Relaxed structures: I-4 Ni3P(110) on I-42d MgGeAs2(001)

4 cells of Ni3P(110) on 3 of MgGeAs2(001), with [001] along [110]; the film is strained by +0.8% and −2.6% in the plane and +1.4% along its normal. The learned potential PET-MAD placed the film on the substrate, for up to three pairs of terminations. DFT then relaxed up to 6 Å on each side of the interface, with the rest of the substrate held and the rest of the film rigid, and the same atoms of each slab alone.

The interface (48 As, 24 Ge, 24 Mg, 96 Ni and 32 P atoms), relaxed in r2SCAN+rVV10:
224
Lattice="5.9442 5.9442 0 -11.8884 5.9442 0 0 0 48" pbc="T T F"
As -2.262 4.065 7.024
As 3.683 4.065 7.024
As -2.262 10.009 7.024
Mg -6.154 3.307 8.367
Mg -0.21 3.307 8.367
Mg -6.154 9.251 8.367
Ge -8.569 5.505 8.733
Ge -2.625 5.505 8.733
Ge 3.319 5.505 8.733
As -1.395 1.358 9.807
As -7.339 7.302 9.807
As -1.395 7.302 9.807
As -4.507 4.604 9.916
As 1.437 4.604 9.916
As -4.507 10.548 9.916
Mg -2.969 2.927 11.245
Mg -8.913 8.871 11.245
Mg -2.969 8.871 11.245
Ge 0.002 0.025 11.318
Ge -5.942 5.969 11.318
Ge 0.002 5.969 11.318
As 1.339 1.486 12.673
As -7.283 4.458 12.673
As -1.339 4.458 12.673
As -4.605 7.43 12.673
As 1.339 7.43 12.673
As -7.283 10.402 12.673
Ge -5.944 2.972 14.057
Ge 0 2.972 14.057
Mg -8.916 5.944 14.057
Mg -2.972 5.944 14.057
Mg 2.972 5.944 14.057
Ge -5.944 8.916 14.057
As -1.486 1.633 15.441
As -4.458 4.311 15.441
As 1.486 4.311 15.441
As -7.43 7.577 15.441
As -1.486 7.577 15.441
As -4.458 10.255 15.441
Mg 0 0 16.825
Ge -2.972 2.972 16.825
Ge 2.972 2.972 16.825
Mg -5.944 5.944 16.825
Mg 0 5.944 16.825
Ge -2.972 8.916 16.825
As -7.577 4.458 18.209
As -1.633 4.458 18.209
As 4.311 4.458 18.209
As -10.256 7.43 18.209
As -4.311 7.43 18.209
As 1.633 7.43 18.209
Mg -5.944 2.972 19.592
Mg 0 2.972 19.592
Ge -8.916 5.944 19.592
Ge -2.972 5.944 19.592
Ge 2.972 5.944 19.592
Mg -5.944 8.916 19.592
As -1.486 1.339 20.976
As -4.458 4.605 20.976
As 1.486 4.605 20.976
As -7.43 7.283 20.976
As -1.486 7.283 20.976
As -4.458 10.549 20.976
Ge 0 0 22.36
Mg -2.972 2.972 22.36
Mg 2.972 2.972 22.36
Ge -5.944 5.944 22.36
Ge 0 5.944 22.36
Mg -2.972 8.916 22.36
As 1.413 1.477 23.72
As -7.37 4.498 23.674
As -4.56 7.352 23.734
As 1.432 7.37 23.744
As -1.308 4.416 23.816
As -7.338 10.468 23.793
Ge -0.069 8.871 24.878
Ge -5.946 8.857 25.004
Ge 0.251 3.077 25.162
Mg -3.045 5.801 25.246
Mg -9.036 5.875 25.195
Mg 3.132 6.117 25.454
As -1.472 7.563 26.305
As -4.854 4.299 26.437
As -7.507 7.611 26.408
As -4.622 10.165 26.574
As -0.892 1.667 26.814
As 1.521 4.52 26.754
As -4.243 2.38 27.809
Ge -2.722 9.048 27.757
Mg -6.505 5.684 27.905
Ge 2.825 2.85 27.953
Ge -2.091 3.442 28.044
Mg -0.144 6.281 28.157
As -3.766 6.721 28.304
As -10.809 6.993 28.285
Mg -6.291 9.506 28.463
Ni -2.144 5.265 29.576
Ni -8.327 4.287 29.775
Ni -2.49 1.429 29.952
Ni 0.456 4.352 29.995
Ni -5.46 7.304 29.966
Ni -7.982 8.335 30.011
Ni 1.041 8.326 30.037
Ni -4.911 11.357 30.027
Ni 3.129 4.746 30.154
Ni -2.8 7.734 30.215
Ni 0.169 1.805 30.292
P -7.465 6.259 30.331
P -1.442 3.335 30.447
Ni -5.772 4.797 30.368
P 1.552 6.248 30.394
P -4.403 9.278 30.439
P 4.925 5.895 30.76
P -0.934 8.844 30.781
P 1.978 2.946 30.88
P -3.908 5.883 30.88
Ni -0.536 6.643 31.058
Ni -6.424 9.732 31.182
Ni -3.424 3.797 31.253
Ni -9.37 6.77 31.324
Ni 1.488 4.846 32.134
Ni -7.521 4.861 32.101
Ni -4.448 7.822 32.147
Ni -1.5 1.889 32.153
Ni -6.842 7.296 32.199
Ni -0.905 4.341 32.302
Ni 2.069 7.303 32.25
Ni -3.904 10.297 32.278
Ni -5.556 3.02 32.558
Ni -11.539 5.994 32.562
Ni -2.582 5.975 32.62
Ni -8.518 8.951 32.623
Ni -5.024 5.404 32.748
Ni 3.907 5.383 32.682
Ni -2.022 8.342 32.657
Ni 0.939 2.407 32.751
Ni -0.156 6.455 33.507
Ni -3.127 3.458 33.609
Ni -9.07 6.423 33.637
Ni -6.097 9.401 33.559
P -6.93 5.931 33.912
P 1.976 5.932 33.929
P -3.958 8.904 33.94
P -0.988 2.949 33.958
P -0.644 8.347 34.447
Ni -2.17 1.156 34.537
P 2.333 2.412 34.5
Ni -8.105 4.13 34.518
Ni 0.807 4.151 34.543
P -3.621 5.384 34.496
P 5.299 5.372 34.455
Ni -5.139 7.129 34.551
Ni 0.4 1.333 34.912
Ni -5.547 4.309 34.906
Ni 3.378 4.337 34.899
Ni -1.516 4.923 34.892
Ni -2.562 7.315 34.901
Ni -7.459 7.882 34.902
Ni 1.439 7.871 34.903
Ni -4.501 10.843 34.913
Ni -1.057 2.812 36.224
Ni -7.001 5.784 36.224
Ni 1.915 5.784 36.224
Ni -4.029 8.756 36.224
Ni -3.45 3.879 36.274
Ni -9.395 6.851 36.274
Ni -0.478 6.851 36.274
Ni -6.422 9.823 36.274
Ni 1.712 3.228 36.595
Ni -4.232 6.2 36.595
Ni 4.684 6.2 36.595
Ni -1.26 9.172 36.595
P -2.976 1.778 36.673
P -8.921 4.75 36.673
P -0.004 4.75 36.673
P -5.948 7.722 36.673
P 0.54 1.446 37.2
P -5.404 4.418 37.2
P 3.512 4.418 37.2
P -2.432 7.391 37.2
Ni -1.93 5.238 37.543
Ni -7.875 8.21 37.543
Ni 1.042 8.21 37.543
Ni -4.902 11.182 37.543
Ni -0.012 3.377 38.439
Ni -5.956 6.349 38.439
Ni 2.96 6.349 38.439
Ni -2.984 9.321 38.439
Ni -2.392 2.786 38.574
Ni -8.336 5.758 38.574
Ni 0.58 5.758 38.574
Ni -5.364 8.73 38.574
Ni -0.555 0.907 38.925
Ni -6.5 3.879 38.925
Ni 2.417 3.879 38.925
Ni -4.08 4.463 38.889
Ni -3.527 6.851 38.925
Ni -10.024 7.435 38.889
Ni -1.108 7.435 38.889
Ni -7.052 10.407 38.889
Ni -1.746 4.981 39.909
Ni -7.69 7.954 39.909
Ni 1.226 7.954 39.909
Ni -4.718 10.926 39.909
P -2.651 1.483 40.422
P -8.595 4.455 40.422
P 0.321 4.455 40.422
P -5.623 7.427 40.422
Ni -0.756 2.569 40.742
Ni -6.701 5.541 40.742
Ni 2.216 5.541 40.742
Ni -3.728 8.513 40.742
P 0.741 0.968 40.848
P -5.203 3.94 40.848
P 3.713 3.94 40.848
P -2.231 6.912 40.848
Ni 1.758 2.922 41.026
Ni -3.126 3.494 41.008
Ni -4.186 5.894 41.026
Ni 4.73 5.894 41.026
Ni -9.07 6.466 41.008
Ni -0.154 6.466 41.008
Ni -1.214 8.866 41.026
Ni -6.098 9.438 41.008

The strained slab of I-4 Ni3P(110) alone (96 Ni and 32 P atoms), relaxed in r2SCAN+rVV10:
128
Lattice="5.9442 5.9442 0 -11.8884 5.9442 0 0 0 24" pbc="T T F"
Ni 0.496 4.186 6.541
Ni -1.907 5.251 6.55
Ni -5.448 7.159 6.54
Ni 3.468 7.159 6.541
Ni -7.851 8.223 6.549
Ni 1.065 8.223 6.549
Ni -2.476 10.131 6.54
Ni -4.879 11.195 6.549
P -1.472 3.172 6.69
P -7.415 6.145 6.69
P 1.5 6.144 6.69
P -4.443 9.117 6.689
Ni 0.121 1.675 6.83
Ni -5.822 4.647 6.83
Ni 3.093 4.647 6.83
Ni -2.85 7.62 6.83
P 2.021 2.735 7.111
P -3.923 5.708 7.112
P 4.993 5.707 7.111
P -0.951 8.681 7.112
Ni -3.401 3.651 7.645
Ni -9.344 6.622 7.644
Ni -0.429 6.623 7.645
Ni -6.372 9.594 7.644
Ni -1.524 1.865 8.638
Ni -7.468 4.837 8.638
Ni 1.448 4.837 8.638
Ni -4.496 7.809 8.638
Ni -0.931 4.272 8.664
Ni -6.875 7.245 8.664
Ni 2.041 7.245 8.664
Ni -3.902 10.216 8.664
Ni -5.586 2.989 8.975
Ni -11.531 5.961 8.974
Ni -2.614 5.961 8.975
Ni -8.559 8.933 8.974
Ni 0.933 2.413 9.104
Ni -5.011 5.385 9.104
Ni 3.905 5.385 9.104
Ni -2.039 8.357 9.104
Ni -3.161 3.454 10.016
Ni -9.105 6.426 10.016
Ni -0.189 6.426 10.016
Ni -6.133 9.398 10.016
P -1.015 2.962 10.372
P -6.96 5.935 10.371
P 1.957 5.935 10.372
P -3.988 8.907 10.371
P 2.311 2.415 10.866
P -3.634 5.387 10.866
P 5.283 5.387 10.865
P -0.662 8.359 10.866
Ni -2.192 1.153 10.976
Ni -8.136 4.125 10.976
Ni 0.78 4.125 10.976
Ni -5.164 7.097 10.976
Ni 0.393 1.346 11.315
Ni -5.551 4.318 11.316
Ni 3.365 4.318 11.315
Ni -1.549 4.903 11.341
Ni -2.579 7.29 11.315
Ni -7.493 7.876 11.341
Ni 1.423 7.876 11.341
Ni -4.521 10.848 11.341
Ni -1.067 2.8 12.643
Ni -7.011 5.773 12.643
Ni 1.905 5.773 12.643
Ni -4.039 8.745 12.643
Ni -3.46 3.868 12.693
Ni -9.405 6.84 12.693
Ni -0.488 6.84 12.693
Ni -6.433 9.812 12.693
Ni 1.702 3.217 13.014
Ni -4.242 6.189 13.014
Ni 4.674 6.189 13.014
Ni -1.27 9.161 13.014
P -2.986 1.767 13.092
P -8.931 4.739 13.092
P -0.014 4.739 13.092
P -5.958 7.711 13.092
P 0.53 1.435 13.619
P -5.414 4.407 13.619
P 3.502 4.407 13.619
P -2.442 7.38 13.619
Ni -1.94 5.227 13.963
Ni -7.885 8.199 13.963
Ni 1.032 8.199 13.963
Ni -4.913 11.171 13.963
Ni -0.022 3.366 14.858
Ni -5.966 6.338 14.858
Ni 2.95 6.338 14.858
Ni -2.994 9.31 14.858
Ni -2.402 2.775 14.993
Ni -8.346 5.747 14.993
Ni 0.57 5.747 14.993
Ni -5.374 8.719 14.993
Ni -0.565 0.896 15.344
Ni -6.51 3.868 15.344
Ni 2.407 3.868 15.344
Ni -4.09 4.452 15.308
Ni -3.538 6.84 15.344
Ni -10.034 7.424 15.308
Ni -1.118 7.424 15.308
Ni -7.062 10.396 15.308
Ni -1.756 4.97 16.328
Ni -7.7 7.943 16.328
Ni 1.216 7.942 16.328
Ni -4.728 10.915 16.328
P -2.661 1.472 16.841
P -8.605 4.444 16.841
P 0.311 4.444 16.841
P -5.633 7.416 16.841
Ni -0.766 2.558 17.161
Ni -6.711 5.53 17.161
Ni 2.206 5.53 17.161
Ni -3.739 8.502 17.161
P 0.731 0.957 17.268
P -5.213 3.929 17.268
P 3.703 3.929 17.268
P -2.241 6.901 17.268
Ni 1.748 2.911 17.445
Ni -3.136 3.483 17.428
Ni -4.197 5.883 17.445
Ni 4.72 5.883 17.445
Ni -9.08 6.455 17.428
Ni -0.164 6.455 17.428
Ni -1.225 8.855 17.445
Ni -6.108 9.427 17.428
